Relaxed point defects in ScAgBr4 (Cmmm)

Each is one defect in a periodic cell, named by the atoms that it adds and removes. Nearby atoms may have rearranged, and its site needn't be the most stable one. Unless it was free, the lattice is the bulk crystal's, which may come from another functional.

Mg in place of one Sc atom (Ag8Br32MgSc7, charge -1), relaxed in r2SCAN:
48
Lattice="0 -9.0382 -7.9807 0 9.0382 -7.9807 9.8089 0 -7.9807" pbc="T T T"
Br 8.029 0.038 -21.905
Br 9.756 -2.633 -19.882
Ag 4.622 -0.006 -17.957
Ag 9.796 -4.586 -17.94
Br 7.97 0.035 -17.944
Br 9.762 -2.608 -15.962
Br 4.994 -1.897 -15.961
Sc 9.804 0.002 -15.966
Br 4.907 1.899 -15.962
Br 9.77 6.421 -15.962
Br 6.712 -4.562 -13.968
Ag 9.795 -4.585 -13.985
Br 3.094 -4.476 -13.967
Ag 4.617 -0.004 -13.966
Br 7.976 0.035 -13.981
Br 3.092 4.545 -13.968
Br 6.715 4.496 -13.966
Br 1.777 -0.034 -13.923
Br 4.851 -7.134 -11.973
Sc 4.903 -4.518 -11.972
Br 9.755 -2.634 -12.04
Br 4.953 -1.903 -11.973
Br 4.85 1.905 -11.969
Sc 4.902 4.52 -11.976
Br 4.952 7.136 -11.971
Sc 0 0.001 -11.94
Br 0.048 2.637 -11.904
Br 3.096 -4.494 -9.976
Br 6.711 -4.542 -9.977
Br 1.832 -0.029 -9.963
Ag 5.189 0.005 -9.977
Br 8.028 0.04 -10.02
Br 6.709 4.477 -9.977
Ag 0.01 4.584 -9.96
Br 3.096 4.564 -9.977
Br 0.051 -6.419 -7.981
Sc 4.904 -4.518 -7.979
Br 4.903 -1.898 -7.982
Mg 9.8 0 -7.986
Br 4.812 1.899 -7.984
Br 0.041 2.612 -7.98
Sc 4.903 4.52 -7.98
Br 1.833 -0.031 -6.002
Ag 5.185 0.008 -5.988
Ag 0.011 4.588 -6
Br 0.052 2.638 -4.06
Sc 0.003 0.001 -4.023
Br 1.781 -0.035 -2.04

Mg in place of one Sc atom (Ag8Br32MgSc7, charge +1), loosely relaxed in r2SCAN:
48
Lattice="0 -9.0382 -7.9807 0 9.0382 -7.9807 9.8089 0 -7.9807" pbc="T T T"
Br 8.024 0.012 -21.913
Br 9.797 -2.701 -19.914
Ag 4.809 0 -17.958
Br 8.01 0.011 -17.951
Ag 9.805 -4.554 -17.948
Br 9.796 -2.672 -15.964
Br 4.923 -1.87 -15.962
Br 4.895 1.871 -15.961
Br 9.794 6.334 -15.963
Ag 9.805 -4.556 -13.978
Br 3.108 -4.509 -13.968
Br 6.698 -4.53 -13.967
Ag 4.806 0 -13.965
Br 8.013 0.009 -13.973
Br 3.108 4.531 -13.969
Br 6.698 4.508 -13.968
Br 1.784 -0.005 -13.936
Br 4.883 -7.163 -11.971
Sc 4.902 -4.519 -11.971
Br 9.794 -2.698 -12.012
Br 4.921 -1.874 -11.972
Sc -0.001 0.001 -12.006
Br 4.884 1.875 -11.973
Sc 4.903 4.52 -11.974
Br 4.92 7.165 -11.972
Sc 9.807 0.003 -11.939
Br 0.015 2.702 -11.933
Br 3.108 -4.507 -9.975
Br 6.698 -4.531 -9.977
Br 1.797 -0.006 -9.97
Ag 4.997 0.001 -9.979
Br 8.025 0.011 -10.012
Br 3.109 4.53 -9.976
Br 6.698 4.51 -9.977
Ag 0.001 4.56 -9.967
Br 0.006 -6.328 -7.983
Sc 4.904 -4.519 -7.981
Br 4.915 -1.871 -7.982
Sc -0.001 0.001 -7.981
Mg 9.807 0.004 -7.982
Br 4.884 1.872 -7.982
Br 0.011 2.673 -7.983
Sc 4.904 4.52 -7.981
Br 1.795 -0.007 -5.991
Ag 4.999 0.001 -5.985
Ag 0.001 4.558 -5.998
Br 0.011 2.704 -4.03
Br 1.778 -0.007 -2.03

Mg in place of one Sc atom (Ag8Br32MgSc7, atomic moments summing to 0.9 μB), relaxed in r2SCAN:
48
Lattice="0 -9.0382 -7.9807 0 9.0382 -7.9807 9.8089 0 -7.9807" pbc="T T T"
Br 8.034 0.05 -21.905
Br 9.761 -2.666 -19.899
Sc 9.805 0.015 -19.935
Ag 4.635 -0.005 -17.957
Ag 9.797 -4.552 -17.942
Br 7.992 0.049 -17.943
Mg 9.805 -9.026 -15.964
Br 9.76 -2.638 -15.964
Br 4.989 -1.889 -15.962
Sc 9.806 0.015 -15.961
Br 4.899 1.898 -15.963
Br 9.759 6.385 -15.964
Br 6.713 -4.56 -13.969
Ag 9.797 -4.552 -13.987
Br 3.09 -4.47 -13.968
Ag 4.627 -0.003 -13.967
Br 7.988 0.049 -13.984
Br 6.717 4.495 -13.967
Br 3.089 4.553 -13.971
Br 1.768 -0.021 -13.926
Br 4.847 -7.135 -11.973
Sc 4.902 -4.515 -11.973
Br 9.76 -2.668 -12.028
Br 4.956 -1.894 -11.973
Sc 9.807 0.014 -11.996
Br 4.848 1.904 -11.972
Sc 4.901 4.524 -11.979
Br 4.953 7.145 -11.973
Br 0.047 2.696 -11.923
Br 3.094 -4.486 -9.976
Br 6.712 -4.544 -9.979
Br 1.811 -0.014 -9.963
Ag 5.17 0.011 -9.976
Br 8.036 0.05 -10.021
Br 6.708 4.48 -9.977
Ag 0.008 4.581 -9.964
Br 3.094 4.568 -9.978
Br 0.039 -6.357 -7.983
Sc 4.905 -4.515 -7.98
Br 4.916 -1.89 -7.982
Br 4.811 1.899 -7.983
Br 0.042 2.671 -7.983
Sc 4.9 4.523 -7.98
Br 1.817 -0.014 -6.003
Ag 5.173 0.013 -5.989
Ag 0.008 4.581 -6.001
Br 0.046 2.696 -4.043
Br 1.767 -0.021 -2.039
